Relaxed structures from a DFT study of interstitial H in B4C (Cm)

They can include metastable forms and reference structures, such as a clean host or a free molecule. Learned potentials proposed many of the starting structures, and made any amorphous part.

A periodic cell (B96C24H, net moment 1 μB), relaxed in HSE06:
121
Lattice="-4.8622 0 8.8409 -8.7521 -5.594 -0.0004 8.7521 -5.594 0.0004" pbc="T T T"
B 0.876 -9.753 0.519
B -3.496 -6.959 0.518
B 0.876 -7.031 0.52
B 5.231 -6.95 0.512
B -3.522 -4.241 0.513
B 0.887 -4.162 0.52
B 5.254 -4.231 0.518
B 0.89 -1.433 0.52
B -1.994 -9.293 1.339
B -1.991 -7.496 1.337
B -6.358 -6.487 1.332
B 2.377 -6.499 1.335
B -6.373 -4.694 1.33
B 2.393 -4.705 1.332
B -2.028 -3.709 1.338
B -2.026 -1.899 1.334
B -0.563 -10.275 1.429
B -4.937 -7.481 1.425
B 3.796 -7.481 1.419
B -0.565 -6.504 1.431
B -0.56 -4.691 1.433
B -4.958 -3.703 1.421
B 3.813 -3.704 1.428
B -0.557 -0.899 1.437
H -0.719 -2.755 2.007
B 0.95 -9.765 2.269
B -7.764 -7.019 2.273
B -3.425 -6.97 2.267
B 0.948 -7.016 2.269
B 5.31 -6.965 2.269
B -3.447 -4.224 2.27
B 0.983 -4.167 2.274
B 5.325 -4.219 2.267
B -2.55 -8.392 2.786
B -6.917 -5.589 2.785
B 1.832 -5.598 2.786
B -2.619 -2.799 2.823
B -4.345 -8.391 2.903
B -8.714 -5.597 2.905
B 0.035 -5.59 2.905
B -4.377 -2.796 2.898
C 1.079 -8.391 3.095
C -3.296 -5.596 3.092
C 5.456 -5.593 3.092
C 1.134 -2.795 3.103
B -0.297 -2.797 3.341
B -0.266 -8.391 3.571
B -4.637 -5.6 3.578
B 4.114 -5.589 3.578
C -1.605 -8.391 4.078
C -5.978 -5.593 4.082
C 2.774 -5.595 4.082
C -1.598 -2.799 4.054
B -6.795 -8.393 4.426
C -5.069 -8.392 4.399
C -9.447 -5.601 4.391
B -2.421 -5.591 4.414
C -0.694 -5.591 4.393
B -6.81 -2.799 4.422
C -5.089 -2.799 4.393
B -2.422 -0.007 4.414
B -1.554 -9.757 4.938
B -5.927 -6.958 4.945
B -1.554 -7.028 4.939
B 2.818 -6.957 4.943
B -5.934 -4.233 4.944
B 2.826 -4.233 4.946
B -1.545 -4.147 4.925
B -1.545 -1.451 4.924
B -2.994 -10.283 5.845
B -4.419 -9.294 5.761
B -4.418 -7.495 5.759
B -8.799 -6.502 5.754
B -2.996 -6.497 5.848
B -0.051 -6.494 5.761
B -8.801 -4.701 5.756
B -2.992 -4.679 5.84
B -0.046 -4.694 5.753
B -4.427 -3.699 5.758
B -4.425 -1.902 5.755
B -2.993 -0.913 5.842
B -7.37 -7.484 5.85
B 1.377 -7.481 5.852
B -7.377 -3.705 5.855
B 1.381 -3.703 5.853
B -1.482 -9.769 6.684
B -5.854 -6.969 6.69
B -1.484 -7.014 6.685
B 2.895 -6.969 6.69
B -5.858 -4.219 6.691
B -1.48 -4.168 6.681
B 2.898 -4.22 6.691
B -1.481 -1.428 6.68
B -4.976 -8.391 7.207
B -9.36 -5.599 7.2
B -0.609 -5.59 7.202
B -4.981 -2.797 7.207
B -6.772 -8.391 7.322
B -11.153 -5.597 7.314
B -2.403 -5.59 7.315
B -6.777 -2.796 7.323
C -1.353 -8.392 7.506
C -5.725 -5.593 7.516
C 3.027 -5.596 7.517
C -1.347 -2.798 7.513
B -2.696 -8.392 7.989
B -7.075 -5.599 7.979
B 1.677 -5.589 7.979
B -2.692 -2.798 7.985
C -4.035 -8.391 8.502
C -8.414 -5.597 8.494
C 0.338 -5.591 8.495
C -4.032 -2.797 8.499
B -9.231 -8.392 8.835
C -7.502 -8.392 8.812
B -0.492 -8.394 8.83
C -11.882 -5.596 8.807
B -4.857 -5.595 8.837
C -3.13 -5.594 8.809
C -7.51 -2.8 8.814
B -4.858 -0.002 8.837

A periodic cell (B96C24H, net moment 1 μB), relaxed in DD-RSH-CAM:
121
Lattice="-4.8622 0 8.8409 -8.7521 -5.594 -0.0004 8.7521 -5.594 0.0004" pbc="T T T"
B 0.875 -9.751 0.519
B -3.497 -6.957 0.517
B 0.875 -7.032 0.519
B 5.231 -6.949 0.511
B -3.522 -4.242 0.513
B 0.887 -4.161 0.52
B 5.254 -4.233 0.518
B 0.89 -1.434 0.519
B -1.994 -9.294 1.34
B -1.991 -7.496 1.337
B -6.358 -6.488 1.332
B 2.377 -6.499 1.335
B -6.373 -4.694 1.33
B 2.393 -4.705 1.332
B -2.028 -3.71 1.337
B -2.026 -1.898 1.333
B -0.564 -10.274 1.429
B -4.938 -7.48 1.424
B 3.795 -7.481 1.419
B -0.565 -6.504 1.431
B -0.561 -4.69 1.432
B -4.959 -3.704 1.421
B 3.812 -3.704 1.427
B -0.558 -0.9 1.436
H -0.719 -2.755 2.006
B 0.95 -9.764 2.269
B -7.763 -7.021 2.273
B -3.425 -6.968 2.268
B 0.948 -7.018 2.269
B 5.311 -6.964 2.27
B -3.446 -4.225 2.271
B 0.984 -4.165 2.274
B 5.325 -4.221 2.267
B -2.55 -8.392 2.787
B -6.917 -5.59 2.787
B 1.832 -5.597 2.788
B -2.618 -2.799 2.825
B -4.346 -8.391 2.905
B -8.715 -5.597 2.907
B 0.034 -5.59 2.907
B -4.378 -2.796 2.9
C 1.08 -8.391 3.095
C -3.295 -5.596 3.092
C 5.457 -5.593 3.092
C 1.134 -2.795 3.104
B -0.297 -2.797 3.341
B -0.266 -8.391 3.571
B -4.637 -5.6 3.579
B 4.115 -5.589 3.578
C -1.605 -8.391 4.077
C -5.978 -5.593 4.081
C 2.773 -5.595 4.081
C -1.598 -2.799 4.054
B -6.795 -8.393 4.425
C -5.069 -8.392 4.398
C -9.446 -5.6 4.39
B -2.42 -5.591 4.412
C -0.694 -5.59 4.392
B -6.81 -2.799 4.421
C -5.089 -2.799 4.392
B -2.421 -0.007 4.412
B -1.554 -9.755 4.937
B -5.928 -6.956 4.945
B -1.554 -7.03 4.938
B 2.818 -6.956 4.942
B -5.934 -4.235 4.943
B 2.825 -4.234 4.946
B -1.545 -4.145 4.925
B -1.545 -1.453 4.924
B -2.995 -10.282 5.844
B -4.419 -9.294 5.761
B -7.371 -7.483 5.85
B -4.418 -7.495 5.758
B -8.799 -6.502 5.755
B -2.997 -6.498 5.847
B -0.051 -6.494 5.761
B -8.801 -4.701 5.756
B -2.993 -4.679 5.839
B -0.045 -4.694 5.753
B -4.427 -3.699 5.758
B -4.425 -1.902 5.755
B -2.994 -0.914 5.842
B 1.376 -7.48 5.852
B -7.378 -3.706 5.855
B 1.38 -3.704 5.853
B -1.481 -9.767 6.685
B -5.853 -6.968 6.691
B -1.484 -7.016 6.685
B 2.896 -6.967 6.691
B -5.858 -4.221 6.691
B -1.479 -4.166 6.681
B 2.898 -4.221 6.692
B -1.48 -1.429 6.681
B -4.976 -8.391 7.209
B -9.36 -5.599 7.202
B -0.609 -5.59 7.203
B -4.981 -2.796 7.209
B -6.773 -8.391 7.325
B -11.155 -5.597 7.316
B -2.404 -5.591 7.317
B -6.779 -2.796 7.325
C -1.352 -8.392 7.506
C -5.724 -5.593 7.516
C 3.028 -5.596 7.517
C -1.345 -2.798 7.513
B -2.695 -8.392 7.989
B -7.074 -5.599 7.979
B 1.678 -5.589 7.979
B -2.691 -2.798 7.985
C -4.035 -8.391 8.502
C -8.414 -5.597 8.493
C 0.338 -5.591 8.494
C -4.032 -2.797 8.498
C -7.502 -8.392 8.811
B -0.492 -8.394 8.829
C -11.882 -5.596 8.806
B -4.857 -5.595 8.835
C -3.13 -5.594 8.807
C -7.51 -2.8 8.813
B -0.479 -2.798 8.834
B -4.858 -0.002 8.836

A periodic cell (B96C24H, charge +1), relaxed in HSE06:
121
Lattice="-4.8622 0 8.8409 -8.7521 -5.594 -0.0004 8.7521 -5.594 0.0004" pbc="T T T"
B -0.003 -5.601 0
B 0.945 -9.782 0.509
B 0.869 -7.038 0.529
B 5.243 -6.958 0.522
B -3.537 -6.933 0.521
B -3.5 -4.228 0.521
B 0.87 -4.169 0.527
B 5.211 -4.242 0.503
B 0.887 -1.459 0.52
H -0.929 -9.28 1.042
B -2.138 -9.184 1.323
B -6.372 -6.511 1.348
B 2.374 -6.503 1.348
B -6.336 -4.717 1.349
B 2.372 -4.707 1.346
B -1.996 -3.699 1.344
B -2.004 -1.905 1.337
B -0.433 -10.373 1.439
B -4.961 -7.488 1.436
B 3.802 -7.485 1.432
B -2.038 -7.432 1.354
B -0.576 -6.496 1.437
B -0.571 -4.687 1.433
B -4.934 -3.705 1.435
B 3.793 -3.709 1.433
B -0.569 -0.934 1.423
B 0.939 -7.022 2.276
B 5.319 -6.969 2.271
B -3.464 -6.95 2.28
B -7.755 -4.184 2.285
B -3.428 -4.215 2.271
B 0.942 -4.178 2.276
B 5.308 -4.225 2.279
B 0.946 -1.435 2.278
B -2.58 -8.365 2.806
B -6.912 -5.61 2.798
B 1.817 -5.6 2.795
B -2.555 -2.796 2.79
B -4.366 -8.39 2.912
B -8.709 -5.606 2.931
B 0.02 -5.597 2.911
B -4.351 -2.797 2.907
C 1.078 -8.402 3.097
C -3.306 -5.583 3.102
C 5.453 -5.591 3.093
C 1.074 -2.804 3.1
B -0.257 -8.372 3.609
B -4.643 -5.583 3.594
B 4.107 -5.609 3.581
B -0.27 -2.814 3.584
C -1.612 -8.389 4.073
C -5.985 -5.602 4.094
C 2.765 -5.598 4.085
C -1.613 -2.799 4.083
C -5.085 -8.396 4.403
C -9.454 -5.593 4.4
B -2.434 -5.596 4.421
C -0.708 -5.593 4.399
B -6.801 -2.802 4.422
C -5.078 -2.799 4.399
B 1.943 -2.804 4.424
B -2.431 -0.001 4.418
B -1.563 -9.752 4.943
B -1.562 -7.028 4.944
B 2.817 -6.959 4.947
B -5.937 -4.237 4.949
B -1.567 -4.16 4.946
B 2.815 -4.239 4.947
B -1.558 -1.439 4.941
B -5.936 -6.963 4.951
B -4.434 -9.298 5.768
B -4.431 -7.5 5.769
B -8.804 -6.496 5.762
B -0.057 -6.497 5.763
B -8.806 -4.694 5.76
B -0.059 -4.699 5.762
B -4.432 -3.702 5.767
B -4.428 -1.903 5.764
B -3.002 -0.909 5.85
B -3.004 -10.281 5.851
B -7.381 -7.485 5.851
B 1.372 -7.483 5.852
B -3.006 -6.505 5.855
B -3.007 -4.69 5.855
B -7.38 -3.705 5.855
B 1.368 -3.71 5.856
B -1.489 -9.764 6.69
B -5.866 -6.971 6.698
B -1.49 -7.02 6.691
B 2.888 -6.973 6.695
B -5.866 -4.223 6.695
B -1.492 -4.175 6.693
B 2.883 -4.222 6.696
B -1.485 -1.423 6.684
B -4.994 -8.398 7.218
B -9.364 -5.59 7.203
B -0.619 -5.597 7.208
B -4.992 -2.802 7.213
B -6.795 -8.387 7.321
B -11.15 -5.601 7.317
B -2.412 -5.6 7.328
B -6.787 -2.8 7.327
C -1.354 -8.393 7.516
C -5.734 -5.598 7.52
C 3.029 -5.595 7.526
C -1.365 -2.795 7.509
B -2.701 -8.384 7.983
B -7.082 -5.587 7.988
B 1.671 -5.617 7.961
B -2.713 -2.812 7.973
C -4.039 -8.407 8.511
C -8.425 -5.585 8.497
C 0.337 -5.597 8.494
C -4.045 -2.812 8.503
C -7.562 -8.36 8.797
C -11.858 -5.615 8.813
C -3.138 -5.603 8.82
B -9.24 -2.799 8.839
C -7.511 -2.797 8.816
B -0.514 -2.79 8.835
B -4.825 -0.033 8.819

A periodic cell (B96C24H, atomic moments summing to 0.7 μB), relaxed in HSE06:
121
Lattice="-4.8622 0 8.8409 -8.7521 -5.594 -0.0004 8.7521 -5.594 0.0004" pbc="T T T"
B 0.876 -9.752 0.519
B -3.496 -6.959 0.518
B 0.876 -7.031 0.52
B 5.231 -6.95 0.512
B -3.522 -4.241 0.513
B 0.888 -4.162 0.52
B 5.255 -4.231 0.518
B 0.89 -1.433 0.52
B -1.993 -9.293 1.339
B -1.991 -7.496 1.337
B -6.357 -6.487 1.332
B 2.377 -6.499 1.335
B -6.373 -4.694 1.33
B 2.394 -4.705 1.332
B -2.028 -3.709 1.337
B -2.026 -1.898 1.334
B -0.564 -10.275 1.429
B -4.937 -7.481 1.425
B 3.796 -7.481 1.419
B -0.565 -6.504 1.431
B -0.561 -4.691 1.433
B -4.959 -3.703 1.421
B 3.812 -3.704 1.428
B -0.558 -0.899 1.437
H -0.719 -2.756 2.005
B 0.95 -9.765 2.269
B -7.764 -7.019 2.273
B -3.425 -6.97 2.267
B 0.948 -7.016 2.269
B 5.31 -6.965 2.269
B -3.447 -4.224 2.27
B 0.983 -4.167 2.274
B 5.325 -4.219 2.267
B -2.55 -8.392 2.786
B -6.917 -5.589 2.785
B 1.832 -5.598 2.787
B -2.619 -2.799 2.823
B -4.345 -8.391 2.903
B -8.715 -5.597 2.905
B 0.035 -5.59 2.906
B -4.378 -2.796 2.898
C 1.08 -8.391 3.095
C -3.296 -5.596 3.092
C 5.456 -5.593 3.092
C 1.135 -2.795 3.103
B -0.297 -2.797 3.341
B -0.266 -8.391 3.571
B -4.637 -5.6 3.578
B 4.114 -5.589 3.578
C -1.606 -8.391 4.078
C -5.979 -5.593 4.082
C 2.773 -5.595 4.082
C -1.599 -2.799 4.054
B -6.795 -8.393 4.426
C -5.068 -8.392 4.398
C -9.447 -5.601 4.391
B -2.421 -5.591 4.414
C -0.694 -5.59 4.393
B -6.81 -2.799 4.422
C -5.089 -2.799 4.393
B -2.422 -0.007 4.414
B -1.554 -9.757 4.938
B -5.927 -6.958 4.945
B -1.554 -7.028 4.939
B 2.818 -6.957 4.943
B -5.934 -4.233 4.944
B 2.826 -4.233 4.946
B -1.545 -4.147 4.925
B -1.545 -1.452 4.925
B -2.994 -10.283 5.845
B -4.419 -9.294 5.761
B -4.418 -7.495 5.759
B -8.799 -6.502 5.754
B -2.996 -6.497 5.848
B -0.051 -6.494 5.761
B -8.801 -4.701 5.756
B -2.992 -4.679 5.84
B -0.045 -4.694 5.753
B -4.426 -3.699 5.758
B -4.425 -1.902 5.755
B -2.994 -0.913 5.843
B -7.371 -7.484 5.85
B 1.376 -7.481 5.853
B -7.377 -3.705 5.855
B 1.381 -3.703 5.853
B -1.482 -9.769 6.684
B -5.854 -6.969 6.69
B -1.484 -7.014 6.685
B 2.895 -6.969 6.69
B -5.858 -4.219 6.691
B -1.48 -4.168 6.681
B 2.898 -4.22 6.691
B -1.481 -1.428 6.68
B -4.977 -8.391 7.207
B -9.36 -5.599 7.2
B -0.609 -5.59 7.202
B -4.981 -2.797 7.207
B -6.773 -8.391 7.323
B -11.154 -5.597 7.314
B -2.403 -5.59 7.315
B -6.778 -2.796 7.323
C -1.352 -8.392 7.506
C -5.725 -5.593 7.516
C 3.027 -5.596 7.517
C -1.346 -2.798 7.513
B -2.696 -8.392 7.989
B -7.075 -5.599 7.979
B 1.677 -5.589 7.979
B -2.692 -2.798 7.985
C -4.036 -8.391 8.502
C -8.414 -5.597 8.494
C 0.338 -5.591 8.495
C -4.032 -2.797 8.499
B -9.231 -8.392 8.835
C -7.502 -8.392 8.812
B -0.492 -8.393 8.83
C -11.882 -5.596 8.807
B -4.857 -5.595 8.837
C -3.13 -5.594 8.809
C -7.51 -2.8 8.814
B -4.858 -0.002 8.837

A periodic cell (B96C24H, charge -1), relaxed in HSE06:
121
Lattice="-4.8622 0 8.8409 -8.7521 -5.594 -0.0004 8.7521 -5.594 0.0004" pbc="T T T"
B -8.751 -5.593 0.004
B 0.003 -5.598 0.004
B 0.875 -9.75 0.525
B -3.498 -6.957 0.518
B 0.875 -7.034 0.527
B 5.213 -6.956 0.512
B -3.54 -4.234 0.513
B 0.882 -4.162 0.529
B 5.253 -4.231 0.518
B 0.882 -1.434 0.529
B -1.992 -9.293 1.337
B -1.99 -7.495 1.336
B -6.359 -6.483 1.331
B 2.37 -6.504 1.335
B -6.379 -4.69 1.328
B 2.393 -4.71 1.332
B -2.05 -3.716 1.322
B -2.047 -1.884 1.318
B -0.562 -10.276 1.429
B -4.938 -7.48 1.427
B 3.777 -7.488 1.415
B -0.563 -6.502 1.431
B -0.582 -4.691 1.428
B -4.977 -3.696 1.418
B 3.812 -3.704 1.429
B -0.583 -0.9 1.433
H -0.566 -2.789 2.078
B 0.946 -9.77 2.273
B -7.746 -7.037 2.281
B -3.425 -6.968 2.268
B 0.942 -7.01 2.274
B 5.298 -6.968 2.259
B -3.457 -4.217 2.26
B 5.325 -4.219 2.266
B 1.004 -4.15 2.283
B -2.55 -8.391 2.784
B -6.916 -5.595 2.782
B 1.833 -5.592 2.785
B -2.609 -2.796 2.813
B -4.343 -8.391 2.907
B -8.716 -5.612 2.901
B 0.033 -5.573 2.902
B -4.373 -2.795 2.897
C 1.08 -8.391 3.096
C -3.296 -5.594 3.089
C 5.455 -5.593 3.089
C 1.184 -2.796 3.122
B -0.302 -2.8 3.203
B -0.266 -8.391 3.567
B -4.638 -5.591 3.572
B 4.114 -5.598 3.572
C -1.579 -2.8 4.042
C -1.605 -8.391 4.078
C -5.975 -5.593 4.084
C 2.777 -5.597 4.085
B -6.782 -8.391 4.433
C -5.055 -8.391 4.411
C -9.448 -5.606 4.39
B -2.419 -5.583 4.412
C -0.694 -5.586 4.392
B -6.81 -2.799 4.423
C -5.089 -2.8 4.393
B -2.421 -0.014 4.412
B -1.554 -9.761 4.936
B -1.554 -7.024 4.938
B 2.819 -6.959 4.944
B -5.935 -4.233 4.945
B -1.543 -4.128 4.917
B -1.545 -1.47 4.915
B -5.916 -6.957 4.953
B 2.834 -4.232 4.95
B -8.8 -6.508 5.749
B -0.045 -4.69 5.749
B -2.991 -10.288 5.847
B -4.413 -9.296 5.769
B -4.41 -7.495 5.768
B -2.994 -6.491 5.848
B -0.053 -6.491 5.761
B -8.802 -4.706 5.755
B -2.99 -4.675 5.838
B -4.429 -3.699 5.762
B -4.426 -1.904 5.757
B -2.992 -0.916 5.841
B -7.364 -7.482 5.853
B 1.375 -7.48 5.852
B -7.381 -3.704 5.855
B 1.385 -3.701 5.855
B -1.483 -9.772 6.683
B -5.849 -6.969 6.697
B -1.487 -7.011 6.683
B 2.893 -6.969 6.693
B -5.863 -4.219 6.694
B -1.48 -4.165 6.676
B 2.9 -4.22 6.694
B -1.483 -1.43 6.675
B -4.972 -8.393 7.213
B -9.361 -5.604 7.196
B -0.611 -5.586 7.198
B -4.985 -2.797 7.211
B -6.769 -8.392 7.324
B -11.154 -5.599 7.315
B -2.406 -5.587 7.314
B -6.787 -2.795 7.325
C -1.367 -8.391 7.495
C -5.729 -5.592 7.522
C 3.023 -5.595 7.522
C -1.348 -2.797 7.515
B -2.698 -8.389 8.01
B -7.077 -5.59 7.994
B 1.675 -5.597 7.994
B -2.694 -2.797 7.99
C -4.04 -8.39 8.51
C -8.422 -5.596 8.492
C 0.33 -5.591 8.493
C -4.034 -2.797 8.5
B -9.232 -8.391 8.837
C -7.502 -8.391 8.812
B -0.516 -8.393 8.829
C -11.888 -5.594 8.807
C -3.134 -5.595 8.81
C -7.528 -2.799 8.811

A periodic cell (B96C24H, charge +1), relaxed in DD-RSH-CAM:
121
Lattice="-4.8622 0 8.8409 -8.7521 -5.594 -0.0004 8.7521 -5.594 0.0004" pbc="T T T"
B 0.944 -9.78 0.509
B 0.868 -7.039 0.529
B 5.242 -6.957 0.522
B -3.537 -6.933 0.52
B -3.5 -4.229 0.521
B 0.869 -4.168 0.526
B 5.211 -4.244 0.503
B 0.886 -1.459 0.52
H -0.929 -9.279 1.044
B -2.138 -9.185 1.322
B -6.372 -6.512 1.347
B 2.374 -6.503 1.348
B -6.337 -4.717 1.348
B 2.372 -4.707 1.345
B -1.996 -3.7 1.344
B -2.005 -1.905 1.337
B -0.434 -10.372 1.44
B -4.961 -7.488 1.435
B 3.802 -7.484 1.432
B -2.038 -7.432 1.353
B -0.576 -6.497 1.437
B -0.572 -4.687 1.433
B -4.935 -3.706 1.435
B 3.793 -3.71 1.433
B -0.57 -0.934 1.423
B 0.94 -7.023 2.276
B 5.319 -6.968 2.272
B -3.463 -6.949 2.28
B -7.755 -4.182 2.285
B -3.427 -4.217 2.272
B 0.943 -4.177 2.276
B 5.309 -4.227 2.279
B 0.947 -1.436 2.278
B -2.579 -8.366 2.807
B -6.912 -5.609 2.799
B 1.817 -5.6 2.796
B -2.555 -2.796 2.792
B -4.366 -8.39 2.914
B -8.71 -5.606 2.933
B 0.02 -5.597 2.913
B -4.351 -2.797 2.909
C 1.078 -8.402 3.097
C -3.305 -5.583 3.102
C 5.454 -5.591 3.093
C 1.074 -2.804 3.1
B -0.256 -8.372 3.609
B -4.643 -5.583 3.594
B 4.107 -5.609 3.581
B -0.27 -2.814 3.584
C -1.612 -8.389 4.073
C -5.985 -5.602 4.093
C 2.765 -5.598 4.084
C -1.613 -2.799 4.082
C -5.084 -8.396 4.402
C -9.454 -5.593 4.399
B -2.433 -5.596 4.42
C -0.708 -5.593 4.397
B -6.801 -2.802 4.421
C -5.078 -2.799 4.398
B 1.943 -2.804 4.423
B -2.43 -0.002 4.417
B -1.563 -9.75 4.942
B -1.562 -7.029 4.944
B 2.817 -6.958 4.947
B -5.938 -4.238 4.949
B -1.567 -4.159 4.946
B 2.814 -4.24 4.947
B -1.558 -1.44 4.941
B -5.937 -6.962 4.951
B -4.433 -9.298 5.768
B -4.431 -7.499 5.769
B -8.804 -6.496 5.762
B -0.057 -6.498 5.763
B -8.806 -4.693 5.759
B -0.059 -4.699 5.761
B -4.432 -3.702 5.766
B -4.428 -1.903 5.763
B -3.002 -0.909 5.85
B -3.005 -10.28 5.851
B -7.381 -7.484 5.851
B 1.372 -7.482 5.852
B -3.007 -6.506 5.855
B -3.007 -4.689 5.854
B -7.38 -3.705 5.855
B 1.368 -3.71 5.855
B -1.489 -9.763 6.691
B -5.865 -6.97 6.698
B -1.49 -7.021 6.692
B 2.889 -6.972 6.696
B -5.865 -4.224 6.695
B -1.491 -4.174 6.694
B 2.884 -4.223 6.696
B -1.485 -1.424 6.685
B -4.994 -8.398 7.219
B -9.364 -5.59 7.205
B -0.619 -5.597 7.209
B -4.992 -2.802 7.214
B -6.795 -8.387 7.323
B -11.15 -5.601 7.319
B -2.413 -5.6 7.33
B -6.787 -2.8 7.329
C -1.354 -8.393 7.517
C -5.733 -5.598 7.521
C 3.03 -5.595 7.526
C -1.365 -2.795 7.51
B -2.701 -8.384 7.983
B -7.082 -5.587 7.988
B 1.671 -5.617 7.961
B -2.713 -2.812 7.973
C -4.039 -8.407 8.51
C -8.425 -5.585 8.497
C 0.337 -5.597 8.493
C -4.045 -2.811 8.503
C -7.561 -8.36 8.795
C -11.859 -5.615 8.811
B -4.865 -5.601 8.84
C -3.138 -5.603 8.819
B -9.24 -2.799 8.838
C -7.512 -2.797 8.815
B -0.514 -2.79 8.834
B -4.825 -0.032 8.818

A periodic cell (B96C24H, atomic moments summing to 0.7 μB), relaxed in DD-RSH-CAM:
121
Lattice="-4.8622 0 8.8409 -8.7521 -5.594 -0.0004 8.7521 -5.594 0.0004" pbc="T T T"
B 0.875 -9.751 0.519
B -3.497 -6.958 0.518
B 0.875 -7.032 0.52
B 5.23 -6.949 0.511
B -3.523 -4.242 0.513
B 0.887 -4.161 0.52
B 5.254 -4.232 0.518
B 0.89 -1.434 0.519
B -1.993 -9.294 1.34
B -1.991 -7.495 1.338
B -6.357 -6.487 1.332
B 2.378 -6.499 1.335
B -6.373 -4.694 1.33
B 2.394 -4.705 1.332
B -2.028 -3.71 1.337
B -2.026 -1.898 1.333
B -0.564 -10.275 1.429
B -4.938 -7.48 1.424
B 3.795 -7.481 1.419
B -0.566 -6.504 1.431
B -0.561 -4.691 1.432
B -4.959 -3.704 1.421
B 3.812 -3.704 1.427
B -0.558 -0.9 1.436
H -0.718 -2.756 2.005
B 0.95 -9.764 2.269
B -7.763 -7.021 2.273
B -3.425 -6.969 2.267
B 0.948 -7.017 2.269
B 5.31 -6.964 2.27
B -3.446 -4.225 2.27
B 0.984 -4.166 2.274
B 5.325 -4.22 2.267
B -2.551 -8.392 2.787
B -6.918 -5.589 2.787
B 1.831 -5.597 2.788
B -2.618 -2.799 2.824
B -4.347 -8.391 2.904
B -8.716 -5.597 2.907
B 0.034 -5.59 2.907
B -4.378 -2.796 2.9
C 1.08 -8.391 3.095
C -3.295 -5.596 3.092
C 5.457 -5.593 3.092
C 1.135 -2.795 3.104
B -0.297 -2.797 3.341
B -0.266 -8.391 3.571
B -4.637 -5.6 3.579
B 4.114 -5.589 3.578
C -1.606 -8.391 4.078
C -5.979 -5.593 4.081
C 2.773 -5.595 4.081
C -1.598 -2.799 4.054
B -6.795 -8.393 4.424
C -5.068 -8.392 4.398
C -9.446 -5.601 4.39
B -2.42 -5.591 4.412
C -0.693 -5.59 4.392
B -6.809 -2.799 4.421
C -5.088 -2.799 4.392
B -2.421 -0.007 4.412
B -1.554 -9.756 4.937
B -5.928 -6.956 4.945
B -1.554 -7.029 4.939
B 2.818 -6.956 4.942
B -5.934 -4.234 4.943
B 2.826 -4.234 4.946
B -1.545 -4.146 4.925
B -1.545 -1.453 4.924
B -2.995 -10.282 5.844
B -4.419 -9.294 5.762
B -7.371 -7.483 5.85
B -4.418 -7.495 5.759
B -8.798 -6.502 5.755
B -2.997 -6.498 5.847
B -0.051 -6.494 5.761
B -8.8 -4.701 5.757
B -2.993 -4.679 5.839
B -0.045 -4.693 5.753
B -4.426 -3.699 5.759
B -4.425 -1.902 5.755
B -2.994 -0.914 5.842
B 1.376 -7.48 5.852
B -7.378 -3.706 5.855
B 1.38 -3.704 5.853
B -1.482 -9.768 6.685
B -5.853 -6.968 6.691
B -1.484 -7.015 6.685
B 2.896 -6.968 6.69
B -5.858 -4.22 6.691
B -1.479 -4.167 6.681
B 2.898 -4.221 6.691
B -1.48 -1.429 6.681
B -4.977 -8.391 7.209
B -9.361 -5.599 7.201
B -0.61 -5.59 7.203
B -4.982 -2.797 7.209
B -6.774 -8.391 7.324
B -11.155 -5.597 7.316
B -2.404 -5.591 7.316
B -6.779 -2.796 7.324
C -1.352 -8.392 7.506
C -5.724 -5.593 7.516
C 3.028 -5.596 7.517
C -1.345 -2.798 7.513
B -2.696 -8.392 7.989
B -7.075 -5.599 7.979
B 1.677 -5.59 7.979
B -2.692 -2.798 7.985
C -4.036 -8.391 8.502
C -8.415 -5.597 8.493
C 0.337 -5.591 8.494
C -4.032 -2.797 8.498
B -9.23 -8.392 8.834
C -7.501 -8.392 8.811
B -0.492 -8.394 8.829
C -11.881 -5.595 8.806
B -4.857 -5.595 8.836
C -3.129 -5.594 8.808
C -7.51 -2.8 8.812
B -4.857 -0.002 8.836
